Relaxed point defects in SbTaO4 (Pna21)

Each is one defect in a periodic cell, named by the atoms that it adds and removes. Nearby atoms may have rearranged, and its site needn't be the most stable one. Unless it was free, the lattice is the bulk crystal's, which may come from another functional.

Zn in place of one Sb atom (O64Sb15Ta16Zn, charge -1), loosely relaxed in r2SCAN:
96
Lattice="-11.0881 0 0 -5.544 9.8642 0 0 0 -11.8975" pbc="T T T"
Sb -8.437 2.162 -11.886
O -3.836 0.731 -10.812
O -3.754 5.738 -10.754
O -9.331 0.797 -10.696
O -6.652 1.648 -10.661
O -0.973 1.602 -10.713
O -9.302 5.744 -10.728
O -12.076 6.584 -10.739
O -6.527 6.578 -10.743
O -4.8 3.524 -9.471
O -13.117 3.834 -9.454
O -7.603 8.752 -9.471
O -10.347 3.536 -9.449
O -7.576 3.863 -9.411
O -10.358 8.441 -9.436
O -4.814 8.485 -9.415
O -13.136 8.759 -9.41
Ta -3.496 0.037 -9.013
Ta -11.784 2.409 -8.959
Ta -6.243 2.414 -8.964
Ta -3.465 4.961 -8.975
Ta -6.245 7.354 -8.959
Ta -9.003 0.041 -8.921
Ta -9.016 4.972 -8.947
Ta -11.796 7.339 -8.947
O -5.137 0.991 -8.254
O -2.38 1.433 -8.296
O -5.147 5.922 -8.27
O -10.681 1.004 -8.208
O -7.918 1.458 -8.182
O -10.693 5.918 -8.231
O -13.456 6.356 -8.242
O -7.917 6.391 -8.225
O -3.626 4.118 -7.05
O -11.941 3.257 -7.034
O -6.385 3.265 -7.019
O -9.161 4.1 -7.03
O -11.933 8.194 -7.012
O -6.389 8.204 -7.035
O -14.699 9.061 -7.005
O -9.169 9.057 -7.043
Sb -8.136 2.688 -6.005
Sb -2.631 2.712 -5.993
Sb -10.921 4.662 -5.997
Sb -5.379 4.689 -6.009
Sb -8.158 7.645 -6.015
Sb -16.474 9.631 -6.003
Sb -10.922 9.629 -6.009
Sb -13.687 7.659 -5.943
O -10.103 3.256 -4.781
O -4.537 3.289 -4.807
O -12.871 4.119 -4.802
O -7.327 4.125 -4.794
O -15.637 8.227 -4.783
O -10.092 8.25 -4.771
O -7.32 9.049 -4.798
O -12.856 9.043 -4.732
O -3.471 1.116 -3.566
O -9.029 1.083 -3.453
O -11.808 1.374 -3.502
O -6.259 1.363 -3.474
O -9.04 6.047 -3.508
O -3.484 6.05 -3.536
O -11.804 6.328 -3.529
O -6.27 6.31 -3.511
Ta -10.38 2.499 -2.981
Ta -4.841 2.513 -2.996
Ta -13.152 4.91 -3.026
Ta -7.634 4.897 -3.021
Ta -4.852 7.44 -3.013
Ta -10.397 7.471 -2.994
Ta -7.624 9.834 -3.022
Ta -13.147 9.824 -2.92
O -8.737 3.507 -2.307
O -3.173 3.531 -2.332
O -11.493 3.934 -2.305
O -5.955 3.93 -2.312
O -14.272 8.387 -2.265
O -8.716 8.422 -2.298
O -5.95 8.851 -2.312
O -11.491 8.824 -2.211
O -4.595 1.705 -1.179
O -1.912 0.796 -1.092
O -10.261 1.666 -1.065
O -7.462 5.746 -1.088
O -13.002 5.767 -1.098
O -10.226 6.568 -1.085
O -4.696 6.576 -1.093
O -7.515 0.752 -1.042
Sb -0.159 0.235 -0.063
Zn -5.738 0.605 -0.125
Sb -2.974 2.179 -0.072
Sb -11.261 5.168 -0.061
Sb -5.71 5.167 -0.064
Sb -14.026 7.175 -0.071
Sb -8.482 7.152 -0.054

Zn in place of one Sb atom (O64Sb15Ta16Zn, charge +1), loosely relaxed in r2SCAN:
96
Lattice="-11.0881 0 0 -5.544 9.8642 0 0 0 -11.8975" pbc="T T T"
O -9.358 0.734 -10.837
O -0.961 1.612 -10.689
O -9.277 5.732 -10.709
O -3.745 5.783 -10.715
O -12.045 6.545 -10.706
O -6.56 6.558 -10.716
O -5.564 1.13 -10.57
O -4.082 0.976 -10.529
O -10.28 3.521 -9.451
O -4.752 3.558 -9.454
O -7.465 3.816 -9.466
O -4.853 8.47 -9.485
O -13.172 8.636 -9.469
O -7.614 8.788 -9.474
O -13.065 3.857 -9.442
O -10.343 8.47 -9.355
Ta -14.575 9.863 -9.079
Ta -11.75 2.405 -8.978
Ta -8.918 4.899 -8.998
Ta -3.415 4.965 -8.972
Ta -11.774 7.338 -8.95
Ta -6.247 7.321 -8.933
Ta -3.447 0 -8.813
Ta -6.105 2.397 -8.809
O -7.749 1.364 -8.598
O -10.575 1.028 -8.237
O -2.27 1.411 -8.204
O -10.674 5.866 -8.175
O -5.109 5.946 -8.24
O -13.412 6.346 -8.153
O -7.898 6.368 -8.23
O -5.013 1.065 -7.967
O -14.674 9.049 -7.057
O -11.9 3.312 -7.041
O -6.368 3.253 -7.016
O -9.114 4.14 -7.04
O -3.601 4.119 -7.037
O -11.915 8.207 -7.007
O -6.394 8.208 -7.037
O -9.148 9.025 -6.973
Sb -10.881 4.827 -6.21
Sb -16.417 9.631 -6.054
Sb -2.553 2.719 -5.991
Sb -5.326 4.695 -6.032
Sb -13.671 7.619 -6.038
Sb -8.247 2.733 -5.883
Sb -8.113 7.619 -5.949
Sb -10.934 9.624 -5.921
O -10.047 3.305 -4.827
O -4.544 3.306 -4.793
O -12.919 4.152 -4.769
O -15.689 8.201 -4.796
O -7.347 9.054 -4.779
O -7.388 4.093 -4.729
O -10.113 8.19 -4.718
O -12.877 9.026 -4.742
O -3.527 1.115 -3.573
O -9.095 1.1 -3.53
O -11.875 1.432 -3.542
O -6.313 1.358 -3.503
O -3.601 5.985 -3.479
O -6.373 6.33 -3.469
O -9.132 5.998 -3.382
O -11.917 6.413 -3.424
Ta -10.466 2.552 -3.076
Ta -13.185 4.953 -3.05
Ta -4.908 2.5 -3.048
Ta -7.651 4.905 -2.96
Ta -4.909 7.462 -3.023
Ta -13.251 9.827 -2.997
Ta -7.668 9.845 -3.023
Ta -10.422 7.473 -2.931
O -5.982 3.927 -2.306
O -11.503 3.977 -2.335
O -14.321 8.39 -2.312
O -8.764 8.454 -2.281
O -5.989 8.889 -2.325
O -8.756 3.431 -2.186
O -3.154 3.472 -2.226
O -11.525 8.883 -2.084
O -4.65 1.714 -1.201
O -7.625 0.836 -1.122
O -1.977 0.875 -1.114
O -10.362 1.696 -1.119
O -13.043 5.718 -1.053
O -4.732 6.629 -1.063
O -7.492 5.717 -1.041
O -10.259 6.604 -1.028
Zn -5.822 0.325 -0.543
Sb -3.012 2.43 -0.351
Sb -8.629 2.273 -0.249
Sb -11.284 5.158 -0.062
Sb -14.035 7.18 -0.064
Sb -0.232 0.24 -0.047
Sb -5.702 5.185 -0.039
Sb -8.482 7.156 -0.002
